Relaxed structures from a DFT study of HCO adsorbed on Ir(211)

They can include metastable forms and reference structures, such as a clean host or a free molecule. Learned potentials proposed many of the starting structures, and made any amorphous part.

A slab (CHIr72O), relaxed in rev-vdW-DF2 with the first 36 atoms held:
75
Lattice="10.5678 0 0 -2.1136 10.3543 0 0 0 25" pbc="T T F"
Ir 9.511 0.863 6
Ir 7.397 2.589 6
Ir 5.284 4.314 6
Ir 3.17 6.04 6
Ir 1.057 7.766 6
Ir -1.057 9.492 6
Ir 3.523 0 6.788
Ir 1.409 1.726 6.788
Ir -0.705 3.451 6.788
Ir 7.75 5.177 6.788
Ir 5.636 6.903 6.788
Ir 3.523 8.629 6.788
Ir 5.988 0.863 7.575
Ir 3.875 2.589 7.575
Ir 1.761 4.314 7.575
Ir -0.352 6.04 7.575
Ir 8.102 7.766 7.575
Ir 5.988 9.492 7.575
Ir 0 0 8.363
Ir 8.454 1.726 8.363
Ir 6.341 3.451 8.363
Ir 4.227 5.177 8.363
Ir 2.114 6.903 8.363
Ir 0 8.629 8.363
Ir 2.466 0.863 9.151
Ir 0.352 2.589 9.151
Ir 8.806 4.314 9.151
Ir 6.693 6.04 9.151
Ir 4.579 7.766 9.151
Ir 2.466 9.492 9.151
Ir 7.045 0 9.938
Ir 4.932 1.726 9.938
Ir 2.818 3.451 9.938
Ir 0.705 5.177 9.938
Ir -1.409 6.903 9.938
Ir 7.045 8.629 9.938
Ir 9.497 0.841 10.718
Ir 7.385 2.571 10.72
Ir 5.267 4.296 10.718
Ir 3.159 6.022 10.723
Ir 1.043 7.748 10.721
Ir -1.078 9.472 10.718
Ir 1.387 1.705 11.457
Ir 9.847 3.428 11.459
Ir 7.73 5.152 11.459
Ir 5.621 6.88 11.454
Ir 3.504 8.605 11.454
Ir 1.385 10.329 11.459
Ir 5.994 0.871 12.255
Ir 3.873 2.6 12.259
Ir 1.764 4.324 12.253
Ir -0.346 6.048 12.259
Ir 8.128 7.757 12.294
Ir 5.999 9.493 12.259
Ir 0.003 0 13.144
Ir 8.457 1.729 13.147
Ir 6.335 3.452 13.145
Ir 2.107 6.896 13.144
Ir 0.002 8.629 13.134
Ir 4.233 5.181 13.154
Ir 2.455 0.853 13.78
Ir 0.344 2.562 13.777
Ir 8.784 4.29 13.775
Ir 6.678 6.03 13.774
Ir 4.556 7.755 13.774
Ir 2.461 9.483 13.776
Ir 4.869 1.654 14.499
Ir 2.762 3.38 14.5
Ir 6.962 8.566 14.503
Ir 4.873 10.282 14.503
Ir 0.643 5.117 14.576
Ir 9.089 6.864 14.552
C 0.223 5.794 16.345
O -0.751 6.6 16.507
H 0.8 5.549 17.26

A slab (CHIr72O), relaxed in rev-vdW-DF2 with the first 36 atoms held:
75
Lattice="10.5678 0 0 -2.1136 10.3543 0 0 0 25" pbc="T T F"
Ir 9.511 0.863 6
Ir 7.397 2.589 6
Ir 5.284 4.314 6
Ir 3.17 6.04 6
Ir 1.057 7.766 6
Ir -1.057 9.492 6
Ir 3.523 0 6.788
Ir 1.409 1.726 6.788
Ir -0.705 3.451 6.788
Ir 7.75 5.177 6.788
Ir 5.636 6.903 6.788
Ir 3.523 8.629 6.788
Ir 5.988 0.863 7.575
Ir 3.875 2.589 7.575
Ir 1.761 4.314 7.575
Ir -0.352 6.04 7.575
Ir 8.102 7.766 7.575
Ir 5.988 9.492 7.575
Ir 0 0 8.363
Ir 8.454 1.726 8.363
Ir 6.341 3.451 8.363
Ir 4.227 5.177 8.363
Ir 2.114 6.903 8.363
Ir 0 8.629 8.363
Ir 2.466 0.863 9.151
Ir 0.352 2.589 9.151
Ir 8.806 4.314 9.151
Ir 6.693 6.04 9.151
Ir 4.579 7.766 9.151
Ir 2.466 9.492 9.151
Ir 7.045 0 9.938
Ir 4.932 1.726 9.938
Ir 2.818 3.451 9.938
Ir 0.705 5.177 9.938
Ir -1.409 6.903 9.938
Ir 7.045 8.629 9.938
Ir 9.495 0.842 10.716
Ir 7.385 2.566 10.719
Ir 5.274 4.299 10.721
Ir 3.16 6.021 10.722
Ir 1.047 7.747 10.719
Ir -1.068 9.471 10.724
Ir 9.845 3.426 11.448
Ir 3.511 8.607 11.45
Ir 1.389 1.692 11.458
Ir 7.73 5.152 11.466
Ir 5.622 6.879 11.465
Ir 1.392 10.332 11.451
Ir 5.998 0.867 12.252
Ir 3.886 2.594 12.26
Ir 1.776 4.314 12.251
Ir -0.362 6.044 12.253
Ir 8.108 7.765 12.258
Ir 6.013 9.477 12.274
Ir 8.461 1.713 13.141
Ir 6.346 3.447 13.148
Ir 4.246 5.178 13.147
Ir 2.122 6.901 13.149
Ir 0.003 8.63 13.146
Ir 8.451 10.341 13.142
Ir 2.466 0.849 13.778
Ir 0.353 2.567 13.776
Ir 8.823 4.248 13.76
Ir 4.556 7.764 13.77
Ir 2.451 9.476 13.772
Ir 6.673 6.007 13.879
Ir 4.881 1.642 14.502
Ir 2.76 3.374 14.499
Ir 0.669 5.093 14.495
Ir 9.171 6.78 14.539
Ir 4.861 10.307 14.498
Ir 6.961 8.636 14.552
C 7.495 6.356 15.76
O 7.262 7.565 16.264
H 7.523 5.541 16.502

A slab (CHIr72O), relaxed in rev-vdW-DF2 with the first 36 atoms held:
75
Lattice="10.5678 0 0 -2.1136 10.3543 0 0 0 25" pbc="T T F"
Ir 9.511 0.863 6
Ir 7.397 2.589 6
Ir 5.284 4.314 6
Ir 3.17 6.04 6
Ir 1.057 7.766 6
Ir -1.057 9.492 6
Ir 3.523 0 6.788
Ir 1.409 1.726 6.788
Ir -0.705 3.451 6.788
Ir 7.75 5.177 6.788
Ir 5.636 6.903 6.788
Ir 3.523 8.629 6.788
Ir 5.988 0.863 7.575
Ir 3.875 2.589 7.575
Ir 1.761 4.314 7.575
Ir -0.352 6.04 7.575
Ir 8.102 7.766 7.575
Ir 5.988 9.492 7.575
Ir 0 0 8.363
Ir 8.454 1.726 8.363
Ir 6.341 3.451 8.363
Ir 4.227 5.177 8.363
Ir 2.114 6.903 8.363
Ir 0 8.629 8.363
Ir 2.466 0.863 9.151
Ir 0.352 2.589 9.151
Ir 8.806 4.314 9.151
Ir 6.693 6.04 9.151
Ir 4.579 7.766 9.151
Ir 2.466 9.492 9.151
Ir 7.045 0 9.938
Ir 4.932 1.726 9.938
Ir 2.818 3.451 9.938
Ir 0.705 5.177 9.938
Ir -1.409 6.903 9.938
Ir 7.045 8.629 9.938
Ir 9.494 0.847 10.713
Ir 7.381 2.565 10.718
Ir 5.271 4.297 10.716
Ir 3.158 6.019 10.711
Ir 1.044 7.741 10.71
Ir -1.064 9.466 10.745
Ir 1.386 1.71 11.454
Ir 9.841 3.427 11.461
Ir 7.732 5.148 11.452
Ir 5.616 6.874 11.458
Ir 3.487 8.582 11.471
Ir 1.384 10.322 11.461
Ir 3.88 2.605 12.249
Ir -0.354 6.042 12.235
Ir 5.997 0.878 12.25
Ir 1.757 4.326 12.253
Ir 8.096 7.769 12.255
Ir 5.985 9.496 12.25
Ir 8.457 1.73 13.141
Ir 6.331 3.47 13.134
Ir 4.206 5.188 13.13
Ir 8.452 10.341 13.13
Ir 0.028 8.669 13.152
Ir 2.121 6.952 13.317
Ir 2.454 0.895 13.785
Ir 0.333 2.537 13.783
Ir 8.784 4.282 13.778
Ir 6.697 6.036 13.781
Ir 4.597 7.755 13.789
Ir 2.503 9.549 13.784
Ir 4.88 1.694 14.498
Ir 2.755 3.392 14.496
Ir 0.64 5.109 14.498
Ir 9.06 6.793 14.519
Ir 6.981 8.573 14.5
Ir 4.902 10.304 14.503
C 1.207 6.97 15.187
O 0.163 7.877 15.259
H 1.853 7.043 16.078
